Relaxed point defects in GaAs (F-43m)

Each is one defect in a periodic cell, named by the atoms that it adds and removes. Nearby atoms may have rearranged, and its site needn't be the most stable one. Unless it was free, the lattice is the bulk crystal's, which may come from another functional.

One As vacancy (As26Ga27, charge -3), loosely relaxed in r2SCAN:
53
Lattice="-8.4997 0 8.4997 0 8.4997 8.4997 -8.4997 8.4997 0" pbc="T T T"
Ga -5.659 2.836 2.829
Ga -11.254 8.51 2.832
Ga -8.526 5.685 2.855
As -4.234 4.262 4.233
As -9.84 9.96 4.193
As -7.11 7.095 4.256
Ga -5.68 5.681 5.633
Ga -11.342 11.293 5.649
Ga -11.335 5.662 5.693
Ga -14.129 8.478 5.66
Ga -8.552 8.481 5.668
As -7.108 4.266 7.055
As -9.965 7.1 7.135
As -4.244 7.094 7.07
As -7.083 9.915 7.076
As -12.862 9.969 7.141
As -9.919 12.74 7.071
Ga -11.211 2.828 8.524
Ga -8.539 5.635 8.512
Ga -14.126 5.693 8.51
Ga -2.829 5.671 8.488
Ga -11.449 8.497 8.526
Ga -5.664 8.505 8.504
Ga -8.502 11.326 8.504
Ga -6.227 2.538 8.625
Ga -16.389 8.82 8.67
As -7.078 7.071 9.918
As -9.944 9.912 9.915
As -4.221 9.917 9.915
As -12.879 12.645 9.867
As -7.089 12.759 9.92
As -9.782 15.69 9.873
As -9.783 4.155 10.017
As -12.877 7.169 10.017
Ga -14.692 8.794 11.045
Ga -16.477 11.016 11.044
Ga -11.328 5.663 11.21
Ga -8.506 8.494 11.33
Ga -11.414 11.318 11.328
Ga -14.142 14.142 11.353
As -9.929 7.067 12.735
As -12.831 9.868 12.686
As -7.082 9.915 12.749
As -9.968 12.738 12.724
As -12.701 15.586 12.724
As -15.56 12.734 12.752
Ga -11.318 8.541 14.15
Ga -16.978 14.155 14.138
Ga -14.116 11.349 14.164
Ga -8.538 11.347 14.161
As -12.701 12.724 15.635
As -15.558 15.575 15.568
As -9.789 9.854 15.651

One As vacancy (As26Ga27, charge +1), relaxed in r2SCAN:
53
Lattice="-8.4997 0 8.4997 0 8.4997 8.4997 -8.4997 8.4997 0" pbc="T T T"
Ga -2.833 5.666 2.835
Ga -0.243 3.073 3.039
Ga -5.424 8.259 3.035
As -4.249 4.243 4.233
As -7.101 7.053 4.269
As -9.938 9.883 4.269
Ga -2.859 2.858 5.691
Ga -5.637 5.63 5.692
Ga -0.027 5.701 5.693
Ga -8.477 8.51 5.685
Ga -2.805 8.473 5.69
Ga -5.687 11.319 5.684
As -9.918 7.075 7.049
As -7.093 4.209 7.077
As -4.248 7.08 7.094
As -12.784 9.899 7.079
As -7.081 9.914 7.102
As -9.915 12.75 7.095
Ga -8.474 5.681 8.455
Ga -11.311 8.519 8.456
Ga -5.662 8.494 8.507
Ga -16.78 8.716 8.542
Ga -14.376 11.117 8.539
Ga -8.5 11.334 8.506
Ga -2.851 11.309 8.457
Ga -11.331 14.166 8.502
As -9.943 4.277 9.846
As -12.721 7.055 9.844
As -7.089 7.08 9.904
As -9.916 9.91 9.904
As -4.247 9.919 9.905
As -12.836 12.66 9.872
As -7.074 12.749 9.903
As -9.825 15.67 9.872
Ga -5.655 5.657 11.286
Ga -8.491 8.507 11.318
Ga -2.825 8.483 11.285
Ga -11.338 11.346 11.285
Ga -5.672 11.323 11.317
Ga -8.508 14.172 11.285
As -9.914 7.087 12.733
As -7.081 9.915 12.733
As -9.924 12.761 12.696
As -12.737 15.567 12.697
As -12.726 9.947 12.768
As -15.563 12.778 12.77
Ga -5.645 8.477 14.115
Ga -8.518 11.351 14.116
Ga -11.331 14.163 14.12
As -12.744 12.752 15.548
As -9.878 9.929 15.579
As -15.569 15.621 15.577
Ga -14.188 14.148 16.953

One As vacancy (As26Ga27, charge -1), loosely relaxed in r2SCAN:
53
Lattice="-8.4997 0 8.4997 0 8.4997 8.4997 -8.4997 8.4997 0" pbc="T T T"
Ga -5.665 2.832 2.834
Ga -8.499 5.651 2.86
Ga -11.331 8.51 2.853
As -4.245 4.255 4.235
As -7.112 7.123 4.216
As -9.855 9.908 4.195
Ga -2.794 2.827 5.604
Ga -5.673 5.705 5.605
Ga -11.332 5.664 5.722
Ga -14.162 8.498 5.665
Ga -8.544 8.463 5.685
As -7.111 4.28 7.071
As -4.261 7.096 7.06
As -12.741 9.9 7.087
As -7.082 9.915 7.062
As -9.902 12.735 7.06
As -9.935 7.07 7.154
Ga -5.636 2.898 8.407
Ga -2.831 5.666 8.435
Ga -5.675 8.51 8.491
Ga -8.488 11.319 8.491
Ga -11.276 2.865 8.571
Ga -8.539 5.622 8.572
Ga -14.124 5.708 8.571
Ga -11.386 8.463 8.573
As -7.075 7.084 9.918
As -9.913 9.917 9.919
As -4.249 9.912 9.919
As -7.088 12.746 9.919
As -12.749 12.752 9.928
As -9.913 15.578 9.929
As -9.785 4.121 10.058
As -12.877 7.208 10.058
Ga -14.608 8.88 11.12
Ga -16.559 10.951 11.127
Ga -11.33 5.665 11.258
Ga -8.497 8.497 11.333
Ga -11.332 11.319 11.352
Ga -14.165 14.178 11.359
As -9.918 7.076 12.735
As -12.81 9.921 12.692
As -15.552 12.708 12.717
As -7.082 9.915 12.754
As -9.934 12.751 12.771
As -12.729 15.577 12.771
Ga -8.491 5.627 14.106
Ga -11.369 8.504 14.104
Ga -8.501 11.331 14.165
Ga -14.119 11.366 14.184
As -9.918 9.927 15.589
As -15.552 15.55 15.571
As -12.729 12.758 15.654
Ga -8.517 8.436 16.914

One As vacancy (As26Ga27, charge -2, atomic moments summing to 0.6 μB), loosely relaxed in r2SCAN:
53
Lattice="-8.4997 0 8.4997 0 8.4997 8.4997 -8.4997 8.4997 0" pbc="T T T"
Ga -8.516 5.71 2.829
Ga -11.269 8.495 2.821
As -4.241 4.26 4.227
As -9.871 9.903 4.242
As -7.123 7.111 4.266
Ga -2.825 2.824 5.634
Ga -5.675 5.681 5.628
Ga -11.331 5.665 5.699
Ga -8.556 8.459 5.721
As -7.107 4.242 7.045
As -4.253 7.088 7.072
As -12.786 9.912 7.068
As -7.082 9.914 7.09
As -9.91 12.742 7.072
As -9.956 7.061 7.17
Ga -6.036 2.519 8.485
Ga -11.235 2.846 8.546
Ga -8.521 5.595 8.539
Ga -14.142 5.735 8.539
Ga -2.832 5.665 8.477
Ga -11.428 8.484 8.547
Ga -5.665 8.501 8.507
Ga -16.622 8.814 8.487
Ga -8.498 11.328 8.507
As -12.875 12.627 9.843
As -9.787 15.703 9.842
As -7.075 7.062 9.917
As -9.938 9.915 9.915
As -4.225 9.914 9.916
As -7.088 12.767 9.918
As -9.754 4.1 10.047
As -12.909 7.23 10.048
Ga -11.331 5.665 11.228
Ga -14.634 8.908 11.228
Ga -16.53 10.922 11.229
Ga -8.5 8.495 11.319
Ga -11.393 11.333 11.32
Ga -5.662 11.334 11.32
Ga -14.147 14.12 11.33
As -9.922 7.07 12.727
As -12.792 9.927 12.742
As -7.082 9.915 12.735
As -9.961 12.775 12.701
As -12.702 15.554 12.702
As -15.54 12.719 12.766
Ga -8.488 5.649 14.129
Ga -11.338 8.507 14.134
Ga -8.537 11.364 14.112
Ga -14.126 16.966 14.113
Ga -14.108 11.37 14.221
As -15.556 15.589 15.546
As -9.876 9.918 15.568
As -12.707 12.768 15.669

One As vacancy (As26Ga27, charge -4, atomic moments summing to 0.6 μB), relaxed in r2SCAN:
53
Lattice="-8.4997 0 8.4997 0 8.4997 8.4997 -8.4997 8.4997 0" pbc="T T T"
Ga -5.661 2.837 2.822
Ga -8.524 5.693 2.862
Ga -11.292 8.485 2.858
As -4.236 4.266 4.223
As -7.072 7.132 4.194
As -9.858 9.949 4.18
Ga -5.717 5.674 5.624
Ga -8.541 8.472 5.631
Ga -11.342 11.275 5.634
Ga -8.506 2.835 5.716
Ga -11.333 5.663 5.701
Ga -14.158 8.492 5.716
As -4.246 7.085 7.046
As -9.918 12.745 7.046
As -7.034 4.203 7.115
As -9.931 7.087 7.129
As -7.082 9.915 7.054
As -12.835 9.981 7.144
Ga -11.239 2.833 8.506
Ga -8.513 5.6 8.499
Ga -14.152 5.731 8.498
Ga -2.832 5.666 8.493
Ga -11.423 8.495 8.507
Ga -5.663 8.497 8.484
Ga -8.502 11.332 8.484
Ga -16.535 8.867 8.816
Ga -14.604 10.985 8.797
As -7.071 7.065 9.913
As -9.935 9.922 9.911
As -4.229 9.906 9.911
As -12.805 12.693 9.894
As -7.094 12.764 9.912
As -9.858 15.637 9.893
As -9.798 4.143 9.999
As -12.864 7.185 10
Ga -14.646 8.908 10.937
Ga -16.516 10.916 10.934
Ga -11.331 5.664 11.19
Ga -8.503 8.492 11.323
Ga -11.372 11.342 11.359
Ga -14.142 14.135 11.362
As -9.927 7.062 12.724
As -12.807 9.878 12.68
As -15.594 12.696 12.692
As -7.082 9.915 12.754
As -9.921 12.74 12.771
As -12.744 15.587 12.771
Ga -11.318 8.555 14.136
Ga -14.124 11.358 14.13
Ga -16.943 14.158 14.127
As -9.823 9.846 15.648
As -12.734 12.74 15.63
As -15.631 15.633 15.621

One Ga vacancy (As27Ga26, charge -3), relaxed in r2SCAN:
53
Lattice="-8.4997 0 8.4997 0 8.4997 8.4997 -8.4997 8.4997 0" pbc="T T T"
As -4.253 4.248 4.221
As -7.095 7.091 4.195
As -9.911 9.906 4.195
Ga -5.689 5.677 5.641
Ga -8.502 8.499 5.636
Ga -11.316 11.319 5.641
As -7.069 4.218 7.072
As -9.917 7.079 7.082
As -4.237 7.064 7.071
As -12.769 9.932 7.071
As -7.088 9.918 7.083
As -9.938 12.779 7.072
Ga -8.492 5.634 8.492
Ga -11.357 8.506 8.493
Ga -5.648 8.491 8.494
Ga -8.513 11.363 8.493
Ga -14.202 11.289 8.585
Ga -11.304 14.207 8.586
As -15.684 9.801 9.772
As -9.821 15.694 9.772
As -9.906 4.205 9.904
As -12.783 7.09 9.906
As -7.082 7.074 9.923
As -9.923 9.922 9.923
As -4.222 9.906 9.906
As -12.753 12.748 9.929
As -7.099 12.792 9.905
Ga -11.323 5.668 11.286
Ga -14.209 8.601 11.275
Ga -16.892 11.278 11.271
Ga -5.683 11.327 11.287
Ga -8.613 14.218 11.271
Ga -11.295 16.894 11.274
Ga -8.503 8.498 11.357
Ga -11.344 11.342 11.372
Ga -14.163 14.154 11.372
As -9.929 7.07 12.761
As -12.737 9.894 12.782
As -7.077 9.925 12.761
As -9.896 12.734 12.779
As -15.61 12.762 12.78
As -12.768 15.601 12.781
Ga -11.259 8.562 14.242
Ga -8.574 11.245 14.242
Ga -14.147 11.357 14.167
Ga -11.358 14.14 14.167
Ga -16.932 14.251 14.243
Ga -14.246 16.934 14.242
As -12.752 12.748 15.632
As -9.711 9.693 15.748
As -15.794 15.803 15.748
Ga -11.244 11.233 16.891
Ga -14.26 14.263 16.891

One Ga vacancy (As27Ga26, charge -2, atomic moments summing to 0.6 μB), relaxed in r2SCAN:
53
Lattice="-8.4997 0 8.4997 0 8.4997 8.4997 -8.4997 8.4997 0" pbc="T T T"
As -4.253 4.248 4.223
As -7.09 7.083 4.217
As -9.915 9.914 4.216
Ga -2.827 2.828 5.643
Ga -5.679 5.668 5.643
Ga -8.502 8.499 5.645
As -7.09 4.227 7.06
As -9.921 7.077 7.078
As -4.24 7.086 7.061
As -12.766 9.91 7.061
As -7.084 9.92 7.079
As -9.915 12.77 7.06
Ga -8.499 5.643 8.494
Ga -2.808 5.698 8.508
Ga -11.352 8.5 8.496
Ga -5.653 8.497 8.496
Ga -14.198 11.298 8.508
Ga -8.507 11.354 8.494
As -15.643 9.846 9.844
As -9.862 15.649 9.844
As -9.919 4.215 9.899
As -12.776 7.076 9.9
As -7.087 7.081 9.918
As -9.918 9.916 9.918
As -4.229 9.921 9.9
As -12.753 12.748 9.919
As -7.086 12.782 9.899
Ga -11.322 5.67 11.294
Ga -14.184 8.553 11.296
Ga -16.935 11.312 11.293
Ga -5.684 11.326 11.294
Ga -8.57 14.184 11.293
Ga -11.321 16.942 11.295
Ga -8.503 8.498 11.357
Ga -11.34 11.333 11.351
Ga -14.166 14.162 11.352
As -9.926 7.073 12.766
As -12.732 9.903 12.778
As -7.081 9.923 12.766
As -9.908 12.728 12.777
As -15.597 12.768 12.777
As -12.773 15.593 12.778
Ga -11.246 8.571 14.234
Ga -8.585 11.236 14.232
Ga -14.145 11.356 14.164
Ga -11.36 14.14 14.164
Ga -16.921 14.259 14.232
Ga -14.26 16.925 14.234
As -12.752 12.748 15.628
As -9.702 9.692 15.773
As -15.803 15.804 15.772
Ga -11.246 11.239 16.881
Ga -14.258 14.257 16.881

One interstitial As atom (As28Ga27, charge +1), relaxed in r2SCAN:
55
Lattice="-8.4997 0 8.4997 0 8.4997 8.4997 -8.4997 8.4997 0" pbc="T T T"
Ga -0.092 0.082 0.035
Ga -5.646 5.645 0.066
Ga -0.103 2.775 2.747
Ga -2.776 0.096 2.751
Ga -8.487 5.66 2.849
Ga -5.666 8.484 2.847
Ga -5.65 2.847 2.855
Ga -2.85 5.652 2.851
As -4.234 4.235 4.279
As -7.067 7.064 4.262
As -9.901 9.899 4.258
Ga -5.599 0.195 5.733
Ga -8.496 2.848 5.686
Ga -0.204 5.598 5.721
Ga -11.283 5.653 5.694
Ga -5.653 5.652 5.682
Ga -8.478 8.476 5.671
Ga -2.848 8.496 5.682
Ga -11.317 11.317 5.675
Ga -5.654 11.277 5.691
As -7.061 4.236 7.1
As -9.884 7.072 7.096
As -4.236 7.062 7.099
As -7.075 9.882 7.097
As -12.646 9.931 7.179
As -9.932 12.648 7.178
Ga -8.492 5.647 8.491
Ga -5.648 8.49 8.493
Ga -14.16 11.319 8.507
Ga -11.32 14.16 8.506
Ga -11.261 8.451 8.57
Ga -8.453 11.261 8.568
As -9.953 4.267 9.892
As -12.738 7.075 9.947
As -7.075 7.071 9.873
As -15.575 9.906 9.921
As -4.267 9.949 9.896
As -12.656 12.657 9.899
As -7.076 12.734 9.949
As -9.909 15.571 9.926
As -9.832 9.831 9.997
Ga -5.609 5.611 11.125
Ga -8.397 8.402 11.443
Ga -11.267 11.266 11.372
As -9.959 7.064 12.77
As -12.745 9.896 12.753
As -7.061 9.958 12.781
As -15.629 12.581 12.753
As -9.898 12.743 12.757
As -12.592 15.624 12.754
As -14.836 14.823 13.49
As -9.957 9.955 15.571
As -12.785 12.781 15.558
As -15.601 15.595 15.747
Ga -11.387 11.384 16.97

One interstitial As atom (As28Ga27, charge +3), relaxed in r2SCAN:
55
Lattice="-8.4997 0 8.4997 0 8.4997 8.4997 -8.4997 8.4997 0" pbc="T T T"
Ga -2.908 5.733 2.934
Ga -5.564 8.391 2.944
Ga -8.516 11.327 2.977
As -4.24 4.195 4.255
As -7.118 7.076 4.259
As -9.947 9.875 4.266
Ga -5.544 5.766 5.566
Ga -2.942 8.382 5.574
Ga -8.494 8.516 5.685
Ga -11.309 11.322 5.69
Ga -5.701 11.319 5.685
Ga -8.511 14.131 5.691
As -9.948 7.099 7.046
As -7.031 4.288 7.055
As -4.25 7.074 7.128
As -12.725 9.871 7.052
As -7.098 9.917 7.094
As -9.91 12.727 7.097
As -8.468 2.807 8.479
Ga -8.503 5.807 8.489
Ga -11.314 8.505 8.51
Ga -5.693 8.513 8.495
Ga -13.999 11.329 8.496
Ga -8.504 11.321 8.514
Ga -2.992 11.325 8.494
Ga -11.311 14.134 8.499
Ga -5.689 14.136 8.509
Ga -8.515 16.834 8.495
As -9.963 4.269 9.947
As -12.745 7.064 9.883
As -7.066 7.099 9.936
As -9.917 9.91 9.92
As -4.281 9.882 9.938
As -7.089 12.733 9.918
As -12.724 12.77 9.948
As -9.945 15.545 9.947
As -15.544 9.872 9.968
Ga -5.67 5.667 11.333
Ga -8.509 8.504 11.318
Ga -2.851 8.481 11.331
Ga -11.319 11.319 11.318
Ga -5.683 11.325 11.316
Ga -8.492 14.141 11.316
As -7.058 9.879 12.724
As -9.948 12.773 12.723
As -12.759 15.574 12.739
As -9.881 7.068 12.76
As -12.756 9.948 12.761
As -15.568 12.766 12.765
Ga -8.507 11.323 14.008
Ga -11.353 14.168 14.149
Ga -14.165 16.977 14.154
As -12.785 12.768 15.548
As -9.972 9.866 15.559
As -15.561 15.546 15.557

One interstitial As atom (As28Ga27, charge -1), loosely relaxed in r2SCAN:
55
Lattice="-8.4997 0 8.4997 0 8.4997 8.4997 -8.4997 8.4997 0" pbc="T T T"
Ga -2.808 2.852 0.045
Ga -8.479 8.517 0.047
Ga -5.633 2.848 2.854
Ga -8.483 5.703 2.854
Ga -11.307 8.526 2.903
As -4.208 4.267 4.273
As -7.066 7.129 4.273
As -9.911 9.923 4.264
As -7.968 11.854 4.746
Ga -8.49 2.842 5.666
Ga -11.341 5.686 5.704
Ga -5.627 5.708 5.666
Ga -14.158 8.478 5.706
Ga -8.46 8.569 5.707
Ga -11.278 11.362 5.706
As -7.058 4.275 7.064
As -9.904 7.129 7.075
As -4.227 7.111 7.121
As -12.714 9.919 7.076
As -7.009 9.929 7.166
As -9.927 12.817 7.169
Ga -5.629 2.842 8.445
Ga -8.489 5.707 8.445
Ga -14.142 5.687 8.524
Ga -11.308 8.524 8.525
Ga -5.638 8.531 8.548
Ga -8.475 11.363 8.525
Ga -11.31 14.199 8.545
As -9.917 4.319 9.866
As -12.727 7.109 9.941
As -7.098 7.123 9.871
As -15.519 9.926 9.87
As -9.89 9.94 9.941
As -12.7 12.731 9.867
As -4.205 9.923 9.96
As -7.058 12.775 9.96
As -9.912 15.627 9.96
Ga -8.539 2.81 11.098
Ga -5.578 5.74 11.099
Ga -11.305 5.692 11.355
Ga -14.144 8.535 11.354
Ga -8.473 8.515 11.355
Ga -11.312 11.357 11.355
As -9.888 7.101 12.77
As -12.73 9.949 12.77
As -7.051 9.92 12.773
As -9.908 12.783 12.772
As -12.703 15.629 12.762
As -14.645 13.697 13.247
Ga -11.309 8.525 14.204
Ga -14.139 11.375 14.161
Ga -16.981 14.17 14.16
As -9.89 9.938 15.621
As -12.692 12.731 15.667
As -15.61 15.618 15.664

One interstitial As atom (As28Ga27, charge -3), loosely relaxed in r2SCAN:
55
Lattice="-8.4997 0 8.4997 0 8.4997 8.4997 -8.4997 8.4997 0" pbc="T T T"
Ga -2.856 2.844 0.05
Ga -8.494 8.48 0.051
Ga -2.845 5.621 2.883
Ga -5.707 8.487 2.882
Ga -8.525 11.306 3.004
As -4.256 4.194 4.319
As -7.134 7.076 4.318
As -9.966 9.865 4.285
As -11.744 8.093 4.607
Ga -5.698 5.634 5.702
Ga -8.578 8.519 5.745
Ga -2.857 8.476 5.702
Ga -11.315 11.248 5.747
Ga -5.735 11.363 5.744
Ga -8.471 14.093 5.744
As -7.119 4.214 7.136
As -4.278 7.055 7.122
As -7.139 9.922 7.103
As -9.912 12.692 7.105
As -9.946 7.009 7.152
As -12.826 9.879 7.153
Ga -11.359 8.469 8.536
Ga -5.756 8.531 8.475
Ga -11.299 14.081 8.477
Ga -5.693 14.142 8.534
Ga -8.565 5.632 8.551
Ga -14.201 11.268 8.553
Ga -8.527 11.305 8.571
As -7.16 7.078 9.862
As -4.309 9.938 9.859
As -12.748 12.676 9.861
As -9.895 15.534 9.863
As -9.916 4.19 9.987
As -12.775 7.055 9.987
As -15.638 9.917 9.987
As -9.95 9.88 9.986
As -7.103 12.73 9.982
Ga -5.117 6.217 10.787
Ga -3.437 7.898 10.783
Ga -8.507 8.447 11.375
Ga -11.382 11.325 11.373
Ga -5.674 11.286 11.374
Ga -8.545 14.162 11.372
As -9.92 7.034 12.818
As -12.796 9.914 12.817
As -7.082 9.858 12.791
As -15.583 12.749 12.781
As -9.975 12.757 12.787
As -13.809 14.534 13.113
Ga -11.478 14.268 14.065
Ga -14.076 16.855 14.073
Ga -8.528 11.309 14.189
As -9.935 9.9 15.633
As -12.726 12.735 15.649
As -15.608 15.606 15.654

One interstitial As atom (As28Ga27, charge +2, atomic moments summing to 0.6 μB), loosely relaxed in r2SCAN:
55
Lattice="-8.4997 0 8.4997 0 8.4997 8.4997 -8.4997 8.4997 0" pbc="T T T"
Ga -0.074 0.068 0.028
Ga -2.847 2.845 0.003
Ga -5.62 5.617 0.038
Ga -2.789 0.072 2.766
Ga -0.079 2.784 2.765
Ga -2.858 5.641 2.848
Ga -5.639 2.858 2.851
Ga -8.479 5.66 2.852
Ga -5.664 8.476 2.851
As -4.238 4.24 4.286
As -7.063 7.06 4.266
As -9.896 9.891 4.265
Ga -8.499 2.859 5.703
Ga -11.301 5.633 5.702
Ga -5.654 5.654 5.69
Ga -8.475 8.471 5.67
Ga -2.859 8.499 5.7
Ga -11.314 11.315 5.656
Ga -5.637 11.296 5.7
Ga -0.246 5.532 5.774
Ga -14.032 8.74 5.776
As -7.06 4.241 7.108
As -9.891 7.069 7.089
As -4.24 7.06 7.107
As -7.073 9.887 7.089
As -12.611 9.955 7.213
As -9.956 12.611 7.215
Ga -8.497 5.641 8.497
Ga -5.641 8.495 8.497
Ga -14.176 11.316 8.508
Ga -11.317 14.175 8.509
Ga -11.25 8.434 8.578
Ga -8.435 11.248 8.577
As -9.941 4.261 9.909
As -12.745 7.072 9.937
As -7.055 7.053 9.893
As -15.566 9.898 9.927
As -4.262 9.939 9.91
As -12.617 12.616 9.875
As -7.074 12.741 9.939
As -9.901 15.564 9.93
As -9.826 9.824 9.996
Ga -14.041 14.036 11.11
Ga -8.414 8.42 11.431
Ga -11.252 11.248 11.385
As -9.967 7.058 12.786
As -12.748 9.896 12.752
As -7.055 9.969 12.792
As -15.602 12.658 12.761
As -9.9 12.745 12.754
As -12.666 15.597 12.762
As -6.668 6.661 13.209
As -9.943 9.941 15.576
As -12.748 12.744 15.578
As -15.575 15.572 15.68

One interstitial As atom (As28Ga27, charge -2, atomic moments summing to 0.5 μB), relaxed in r2SCAN:
55
Lattice="-8.4997 0 8.4997 0 8.4997 8.4997 -8.4997 8.4997 0" pbc="T T T"
Ga -2.84 2.835 0.044
Ga -8.506 8.501 0.054
Ga -2.848 5.623 2.873
Ga -8.537 5.668 2.873
Ga -5.705 8.489 2.873
Ga -8.526 11.307 2.998
As -4.259 4.204 4.31
As -7.122 7.077 4.31
As -9.974 9.846 4.265
As -11.787 8.057 4.651
Ga -5.692 5.64 5.701
Ga -8.561 8.527 5.725
Ga -2.863 8.473 5.701
Ga -11.307 11.263 5.719
Ga -5.747 11.35 5.718
Ga -8.491 14.085 5.725
As -7.117 4.213 7.121
As -4.278 7.056 7.122
As -7.142 9.925 7.097
As -9.912 12.689 7.098
As -9.916 7.028 7.164
As -12.8 9.896 7.152
Ga -11.358 8.467 8.544
Ga -5.761 8.528 8.467
Ga -14.215 11.278 8.544
Ga -11.294 14.085 8.468
Ga -5.695 14.146 8.542
Ga -8.548 5.611 8.554
Ga -8.527 11.306 8.564
As -7.158 7.076 9.867
As -4.323 9.945 9.855
As -12.732 12.668 9.856
As -9.896 15.535 9.867
As -9.92 4.192 9.98
As -12.777 7.056 9.978
As -15.634 9.919 9.98
As -9.943 9.883 9.982
As -7.111 12.73 9.98
Ga -5.113 6.203 10.788
Ga -3.441 7.911 10.786
Ga -8.517 8.443 11.373
Ga -11.378 11.316 11.373
Ga -5.676 11.297 11.373
As -9.932 7.035 12.811
As -12.795 9.909 12.81
As -7.087 9.86 12.781
As -15.577 12.769 12.762
As -9.967 12.752 12.782
As -13.764 14.559 13.153
Ga -8.527 11.306 14.185
Ga -11.408 14.216 14.165
Ga -14.143 16.898 14.166
As -9.937 9.9 15.619
As -12.753 12.717 15.65
As -15.637 15.586 15.664

One interstitial Ga atom (As27Ga28, charge +3), loosely relaxed in r2SCAN:
55
Lattice="-8.4997 0 8.4997 0 8.4997 8.4997 -8.4997 8.4997 0" pbc="T T T"
Ga -0.057 0.098 0.087
Ga -2.7 2.742 0.091
Ga -5.679 5.623 0.13
Ga -2.697 0.107 2.735
Ga -5.655 2.836 2.848
Ga -0.026 2.766 2.75
Ga -2.851 5.647 2.849
Ga -8.475 5.652 2.851
Ga -5.654 8.451 2.853
As -4.25 4.238 4.252
As -7.069 7.055 4.252
As -9.866 9.936 4.274
Ga -5.67 0.117 5.621
Ga -11.2 5.65 5.627
Ga -8.469 2.848 5.666
Ga -2.846 2.826 5.65
Ga -5.657 5.649 5.663
Ga -0.142 5.649 5.672
Ga -8.476 8.46 5.653
Ga -2.847 8.459 5.665
Ga -5.654 11.164 5.677
As -7.064 4.243 7.075
As -9.906 7.082 7.085
As -4.245 7.059 7.076
As -12.731 9.903 7.08
As -7.103 9.866 7.105
As -9.944 12.702 7.101
Ga -5.647 2.837 8.467
Ga -8.473 5.658 8.465
Ga -2.836 5.658 8.477
Ga -11.338 8.476 8.486
Ga -5.646 8.47 8.474
Ga -8.507 11.303 8.49
As -9.882 4.284 9.93
As -12.731 7.072 9.919
As -7.103 7.104 9.881
As -15.512 9.912 9.925
As -9.924 9.889 9.884
As -4.268 9.917 9.908
As -12.709 12.711 9.887
As -7.113 12.697 9.937
As -9.885 15.539 9.905
Ga -5.629 5.688 11.172
Ga -8.519 8.49 11.303
Ga -11.32 11.295 11.304
As -9.933 7.092 12.718
As -12.712 9.876 12.719
As -7.123 9.924 12.702
As -9.896 12.694 12.707
As -12.696 15.624 12.668
As -15.547 12.763 12.786
Ga -14.091 14.196 14.16
As -9.899 9.901 15.528
As -12.733 12.678 15.613
As -15.614 15.563 15.597

One interstitial Ga atom (As27Ga28, charge +1), relaxed in r2SCAN:
55
Lattice="-8.4997 0 8.4997 0 8.4997 8.4997 -8.4997 8.4997 0" pbc="T T T"
Ga -0.014 0.014 0.018
Ga -2.829 2.828 0.037
Ga -5.696 5.695 0.033
Ga -2.828 0.036 2.836
Ga -5.682 2.846 2.845
Ga -0.031 2.828 2.838
Ga -8.494 5.692 2.836
Ga -2.845 5.678 2.845
Ga -5.696 8.484 2.835
As -4.263 4.261 4.256
As -7.091 7.084 4.268
As -9.935 9.937 4.268
Ga -5.695 0.028 5.697
Ga -8.502 2.831 5.696
Ga -2.852 2.852 5.678
Ga -5.673 5.671 5.678
Ga -0.025 5.692 5.696
Ga -8.512 8.512 5.652
Ga -2.831 8.497 5.696
Ga -11.259 5.77 5.778
Ga -5.764 11.251 5.779
As -7.09 4.259 7.095
As -4.263 7.089 7.097
As -9.869 7.15 7.148
As -12.762 9.935 7.096
As -7.156 9.872 7.149
As -9.937 12.764 7.095
Ga -5.697 2.827 8.505
Ga -8.508 5.65 8.51
Ga -2.829 5.694 8.506
Ga -11.37 8.517 8.508
Ga -5.655 8.507 8.51
Ga -8.52 11.373 8.509
As -9.926 4.264 9.934
As -12.755 7.095 9.929
As -7.137 7.133 9.882
As -15.599 9.922 9.936
As -9.892 9.894 9.881
As -4.269 9.927 9.932
As -12.765 12.762 9.889
As -7.098 12.759 9.931
As -9.924 15.6 9.934
Ga -5.761 5.768 11.271
Ga -11.267 11.259 11.273
Ga -8.515 8.514 11.364
As -9.927 7.096 12.756
As -12.772 9.875 12.769
As -7.099 9.928 12.756
As -15.639 12.752 12.771
Ga -12.768 12.765 12.792
As -9.886 12.77 12.771
As -12.753 15.648 12.771
As -9.928 9.924 15.603
As -15.6 15.599 15.603
As -12.762 12.761 15.654

One interstitial Ga atom (As27Ga28, charge +2, atomic moments summing to 0.7 μB), relaxed in r2SCAN:
55
Lattice="-8.4997 0 8.4997 0 8.4997 8.4997 -8.4997 8.4997 0" pbc="T T T"
Ga -0.052 0.058 0.073
Ga -2.747 2.754 0.074
Ga -5.66 5.649 0.102
Ga -2.739 0.066 2.764
Ga -5.65 2.833 2.835
Ga -0.052 2.754 2.772
Ga -2.838 5.645 2.836
Ga -8.474 5.657 2.836
Ga -5.661 8.468 2.838
As -4.244 4.239 4.246
As -7.067 7.061 4.248
As -9.898 9.906 4.26
Ga -5.664 0.102 5.652
Ga -8.476 2.835 5.662
Ga -2.833 2.829 5.651
Ga -11.206 5.646 5.653
Ga -5.653 5.651 5.662
Ga -0.102 5.655 5.655
Ga -8.476 8.473 5.651
Ga -2.835 8.472 5.663
Ga -5.648 11.204 5.658
As -7.069 4.239 7.073
As -9.887 7.085 7.088
As -4.239 7.065 7.074
As -12.724 9.92 7.087
As -7.087 9.882 7.089
As -9.925 12.717 7.089
Ga -5.657 2.831 8.479
Ga -8.477 5.65 8.479
Ga -2.829 5.657 8.479
Ga -11.323 8.485 8.485
Ga -5.648 8.475 8.479
Ga -8.495 11.311 8.487
As -9.898 4.259 9.916
As -12.723 7.084 9.923
As -7.091 7.091 9.888
As -15.545 9.906 9.915
As -9.911 9.899 9.893
As -4.259 9.903 9.912
As -12.716 12.717 9.888
As -7.094 12.714 9.922
As -9.903 15.548 9.912
Ga -5.65 5.659 11.212
Ga -8.502 8.492 11.31
Ga -11.316 11.308 11.311
As -9.927 7.089 12.717
As -12.716 9.88 12.717
As -7.098 9.923 12.713
As -15.595 12.709 12.721
As -9.886 12.711 12.713
As -12.699 15.609 12.708
Ga -14.136 14.165 14.148
As -9.903 9.903 15.547
As -12.698 12.691 15.618
As -15.618 15.606 15.614
